Relaxed structures: Zn0.75Cd0.25S0.6875Te0.3125/Zn0.6875Mg0.3125S0.0625Se0.9375 on GaAs(001)

Each layer is strained to the substrate's lattice, and an alloy is one quasirandom cell.

Bulk Zn0.75Cd0.25S0.6875Te0.3125, strained in its (001) plane (4 Cd, 11 S, 5 Te and 12 Zn atoms), relaxed in r2SCAN+rVV10:
32
Lattice="7.9917 0 0 0 7.9917 0 0 0 11.5488" pbc="T T T"
Zn 7.855 4.131 0.766
Zn 4.193 3.966 0.886
Zn 0.029 7.864 0.937
Cd 3.995 0.043 1.102
Te 1.985 3.986 2.26
S 6.059 4.013 2.298
S 1.842 7.971 2.39
S 6.168 7.968 2.392
Zn 6.085 2.003 3.636
Zn 1.927 1.859 3.718
Zn 6.074 5.979 3.668
Zn 1.963 6.109 3.737
S 4.005 1.928 4.814
S 4.018 6.059 4.841
S 0.022 1.976 5.054
S 0.024 6.027 5.064
Zn 0.123 3.998 6.272
Cd 3.78 3.994 6.263
Zn 0.026 0.018 6.389
Cd 3.957 7.989 6.475
S 6.131 0.057 7.744
Te 6.055 3.951 7.785
S 1.825 4.031 7.888
S 1.841 7.967 7.91
Zn 1.903 2.022 9.146
Zn 6.055 1.814 9.21
Zn 1.792 5.986 9.28
Cd 6.186 6.169 9.401
Te 3.988 2.018 10.717
Te 3.885 5.972 10.839
Te 7.977 1.947 10.899
S 0.116 6.043 11

Bulk Zn0.6875Mg0.3125S0.0625Se0.9375, strained in its (001) plane (5 Mg, 1 S, 15 Se and 11 Zn atoms), relaxed in r2SCAN+rVV10:
32
Lattice="7.9917 0 0 0 7.9917 0 0 0 11.6153" pbc="T T T"
Zn 4.015 3.999 0.796
Mg 7.991 3.998 0.797
Zn 4.009 7.991 0.801
Zn 7.973 7.964 0.79
Se 1.99 0.008 2.217
Se 5.997 0.017 2.238
Se 2.064 3.991 2.257
Se 5.943 3.989 2.271
Zn 2.024 6 3.628
Zn 5.969 6.001 3.632
Zn 1.965 2.003 3.684
Zn 6.03 2.008 3.689
S 7.987 2.065 4.997
Se 0 5.942 4.989
Se 4.005 1.986 5.079
Se 3.997 6.002 5.066
Mg 7.99 0.058 6.397
Zn 7.973 3.956 6.408
Zn 4.003 4.003 6.479
Zn 4.018 7.979 6.491
Se 1.973 3.987 7.85
Se 2.038 0.006 7.891
Se 6.005 4.037 7.903
Se 5.966 7.94 7.947
Mg 2.004 1.998 9.433
Mg 5.987 1.996 9.437
Mg 1.999 5.993 9.422
Zn 5.97 5.985 9.421
Se 7.928 6.034 10.899
Se 0.002 1.936 10.962
Se 3.995 2.003 11.009
Se 4.043 5.989 10.965

A superlattice of the two layers (5 Cd, 6 Mg, 20 S, 22 Se, 6 Te and 37 Zn atoms), relaxed in r2SCAN:
96
Lattice="7.9917 0 0 0 7.9917 0 0 0 34.742" pbc="T T T"
Zn 7.856 3.938 0.668
Zn 7.969 0.072 0.808
Zn 4.192 3.98 0.775
Cd 4.036 0.008 0.929
S 1.857 0.018 2.228
Te 1.989 3.994 2.159
S 6.057 3.985 2.219
S 6.162 0.026 2.316
Zn 1.969 1.859 3.63
Zn 6.076 2.017 3.611
Zn 6.082 5.991 3.562
Zn 1.94 6.147 3.614
S 4.005 1.938 4.805
S 4.005 6.071 4.752
S 0.052 1.978 4.998
S 0.025 6.046 4.996
Zn 0.134 4.016 6.226
Cd 3.795 4.029 6.238
Zn 0.026 0.024 6.374
Cd 3.963 7.973 6.446
S 6.135 0.049 7.755
Te 6.076 3.953 7.777
S 1.826 4.038 7.875
S 1.84 7.96 7.907
Zn 1.893 2.023 9.148
Zn 6.075 1.815 9.23
Zn 1.782 5.978 9.303
Cd 6.198 6.158 9.436
Te 3.985 2.024 10.726
Te 3.877 5.961 10.864
Te 7.989 1.94 10.962
S 0.116 6.037 11.076
Zn 7.856 4.123 12.414
Zn 4.17 3.959 12.477
Zn 0.032 7.86 12.595
Cd 3.937 0.048 12.66
Te 2 3.979 13.932
S 6.019 4.008 13.922
S 6.1 7.956 13.992
S 1.865 7.955 14.09
Zn 6.026 1.971 15.258
Zn 5.987 5.99 15.306
Zn 1.959 1.86 15.432
Zn 2.008 6.082 15.467
S 4.033 1.966 16.616
S 7.941 1.92 16.656
S 4.037 6.012 16.687
S 7.951 6.042 16.66
Zn 4.013 3.962 17.946
Zn 4.028 0.025 17.987
Mg 7.988 3.982 17.968
Zn 7.95 7.974 17.996
Se 1.993 0.03 19.411
Se 2.064 3.977 19.439
Se 5.99 0.016 19.473
Se 5.938 3.974 19.458
Zn 2.024 6.005 20.82
Zn 1.963 2.011 20.914
Zn 6.025 2.015 20.925
Zn 5.963 5.979 20.853
S 7.985 2.062 22.249
Se 0.004 5.948 22.222
Se 4.001 1.989 22.331
Se 3.989 5.996 22.304
Mg 7.976 0.059 23.673
Zn 7.976 3.962 23.664
Zn 4.005 4.005 23.751
Zn 4.013 7.974 23.756
Se 1.976 3.984 25.132
Se 2.035 0.008 25.175
Se 6.007 4.033 25.194
Se 5.954 7.944 25.242
Mg 2.03 1.999 26.735
Mg 2.029 5.989 26.711
Zn 5.974 5.985 26.733
Mg 5.969 1.995 26.762
Se 7.955 6.042 28.201
Se 0.015 1.941 28.268
Se 4.046 5.983 28.307
Se 3.99 2.018 28.365
Mg 0.009 4.009 29.723
Zn 0.026 7.968 29.734
Zn 4.002 0 29.776
Zn 4.018 4.008 29.812
Se 1.997 0.006 31.233
Se 6.026 0.009 31.179
Se 2.029 4.002 31.267
Se 5.992 3.986 31.26
Zn 6.021 6.023 32.617
Zn 1.927 2.012 32.722
Zn 6.075 1.966 32.668
Zn 2.009 6 32.686
Se 4.036 2.049 34.026
Se 4.051 5.938 34.049
S 7.964 1.968 34.09
Se 7.973 6.033 34.1
